Relaxed point defects in RbHf2N3 (I4/mmm)

Each is one defect in a periodic cell, named by the atoms that it adds and removes. Nearby atoms may have rearranged, and its site needn't be the most stable one. Unless it was free, the lattice is the bulk crystal's, which may come from another functional.

One N vacancy (Hf24N35Rb12), relaxed in r2SCAN:
71
Lattice="0 0 10.8881 -2.0722 -10.3609 -5.444 4.1444 -29.0106 -10.8881" pbc="T T T"
Hf 2.072 -35.226 -14.334
N 2.072 -37.319 -13.631
Rb 2.072 -35.224 -10.888
Rb 2.051 -31.104 -10.888
Rb 2.049 -26.915 -10.888
Hf 0.001 -20.722 -8.89
N 2.074 -33.153 -8.159
N 2.091 -29.011 -8.187
N 2.075 -24.869 -8.164
N -0.003 -22.792 -8.164
N -0.002 -18.652 -8.159
N 2.072 -37.319 -8.145
Hf 2.072 -35.226 -7.442
Hf 2.066 -31.089 -7.442
Hf 2.067 -26.933 -7.442
Hf 2.071 -22.795 -7.444
N 2.073 -35.233 -5.444
N 2.074 -31.081 -5.444
N 2.074 -26.94 -5.444
N 2.079 -22.787 -5.444
Rb 0.003 -20.722 -5.444
N 2.078 -18.65 -5.444
Rb 0 -16.578 -5.444
N 2.072 -14.505 -5.444
Rb 0.023 -12.457 -5.444
Hf 2.066 -31.089 -3.446
Hf 2.067 -26.933 -3.446
Hf 2.071 -22.795 -3.444
Hf 2.071 -18.65 -3.446
Hf 2.072 -14.505 -3.443
N 2.074 -33.153 -2.729
N 2.091 -29.011 -2.701
N 2.075 -24.869 -2.724
N -0.003 -22.792 -2.724
N 2.074 -20.72 -2.715
N -0.002 -18.652 -2.729
N 2.075 -16.58 -2.72
N -0.002 -14.503 -2.72
N -0.019 -10.361 -2.743
N -0.002 -6.218 -2.715
Hf 0.001 -20.722 -1.998
Hf 0.001 -16.576 -2
Hf 0.006 -12.439 -1.998
Hf 0.006 -8.282 -1.998
Rb 2.073 -22.794 0
N -0.006 -20.721 0
Rb 2.069 -18.65 0
N -0.007 -16.584 0
Rb 2.072 -14.505 0
N -0.002 -12.431 0
N -0.002 -8.29 0
N -0.001 -4.138 0
Hf 0.001 -16.576 2
Hf 0.006 -12.439 1.998
Hf 0.006 -8.282 1.998
Hf 0 -4.146 1.998
Hf 0 0 2.064
N 2.074 -20.72 2.715
N 2.075 -16.58 2.72
N -0.002 -14.503 2.72
N -0.019 -10.361 2.743
N -0.002 -6.218 2.715
N 0 -2.053 2.701
Hf 2.071 -18.65 3.446
Hf 2.072 -14.505 3.443
Rb 0.021 -8.267 5.444
Rb 0 -4.147 5.444
Rb 0 0 5.444
N 0 -2.053 8.187
Hf 0 0 8.824
Hf 0 -4.146 8.89
